Relaxed structures: NiIn5

One point defect at a time was put into NiIn5: Ni vacancy; In vacancy (10-fold site). The perfect cell has 24 atoms. Its lattice was held, and the atoms relaxed.

NiIn5 (I4/mcm), relaxed in r2SCAN+rVV10:
{"group": "I4/mcm", "cell": {"a": 6.949, "c": 10.811}, "sites": [["In", "4c", 0, 0, 0], ["In", "16l", 0.1539, 0.3461, 0.3564], ["Ni", "4a", 0, 0, 0.25]]}

A neutral Ni vacancy in NiIn5 (I4/mcm), 24-atom cell, relaxed in r2SCAN:
{"group": "P422", "cell": {"a": 7.005, "c": 10.846}, "sites": [["In", "2g", 0, 0, 0.2454], ["In", "2h", 0.5, 0.5, 0.2524], ["In", "8p", 0.1534, 0.3454, 0.3942], ["In", "8p", 0.1576, 0.3461, 0.1071], ["Ni", "1b", 0, 0, 0.5], ["Ni", "1c", 0.5, 0.5, 0], ["Ni", "1d", 0.5, 0.5, 0.5]]}

A neutral Ni vacancy in NiIn5 (I4/mcm), 24-atom cell, relaxed in PBEsol:
{"group": "P422", "cell": {"a": 6.921, "c": 10.859}, "sites": [["In", "2g", 0, 0, 0.2461], ["In", "2h", 0.5, 0.5, 0.2522], ["In", "8p", 0.154, 0.3452, 0.3939], ["In", "8p", 0.1574, 0.3454, 0.1074], ["Ni", "1b", 0, 0, 0.5], ["Ni", "1c", 0.5, 0.5, 0], ["Ni", "1d", 0.5, 0.5, 0.5]]}

A neutral Ni vacancy in NiIn5 (I4/mcm), 24-atom cell, relaxed in r2SCAN+rVV10:
{"group": "P422", "cell": {"a": 6.949, "c": 10.811}, "sites": [["In", "2g", 0, 0, 0.2455], ["In", "2h", 0.5, 0.5, 0.2522], ["In", "8p", 0.1535, 0.3454, 0.3938], ["In", "8p", 0.1572, 0.3455, 0.1072], ["Ni", "1b", 0, 0, 0.5], ["Ni", "1c", 0.5, 0.5, 0], ["Ni", "1d", 0.5, 0.5, 0.5]]}

A neutral In vacancy (10-fold site) in NiIn5 (I4/mcm), 24-atom cell, relaxed in r2SCAN:
{"group": "P4/m", "cell": {"a": 7.005, "c": 10.846}, "sites": [["In", "1b", 0, 0, 0.5], ["In", "1c", 0.5, 0.5, 0], ["In", "1d", 0.5, 0.5, 0.5], ["In", "8l", 0.1426, 0.6881, 0.1351], ["In", "8l", 0.1558, 0.3544, 0.3516], ["Ni", "2g", 0, 0, 0.2625], ["Ni", "2h", 0.5, 0.5, 0.2489]]}

A neutral In vacancy (10-fold site) in NiIn5 (I4/mcm), 24-atom cell, relaxed in PBEsol:
{"group": "P4/m", "cell": {"a": 6.921, "c": 10.859}, "sites": [["In", "1b", 0, 0, 0.5], ["In", "1c", 0.5, 0.5, 0], ["In", "1d", 0.5, 0.5, 0.5], ["In", "8l", 0.1428, 0.6867, 0.1346], ["In", "8l", 0.1564, 0.3532, 0.3525], ["Ni", "2g", 0, 0, 0.2627], ["Ni", "2h", 0.5, 0.5, 0.2482]]}

A neutral In vacancy (10-fold site) in NiIn5 (I4/mcm), 24-atom cell, relaxed in r2SCAN+rVV10:
{"group": "P4/m", "cell": {"a": 6.949, "c": 10.811}, "sites": [["In", "1b", 0, 0, 0.5], ["In", "1c", 0.5, 0.5, 0], ["In", "1d", 0.5, 0.5, 0.5], ["In", "8l", 0.1426, 0.6874, 0.1348], ["In", "8l", 0.1558, 0.354, 0.3518], ["Ni", "2g", 0, 0, 0.2623], ["Ni", "2h", 0.5, 0.5, 0.2484]]}
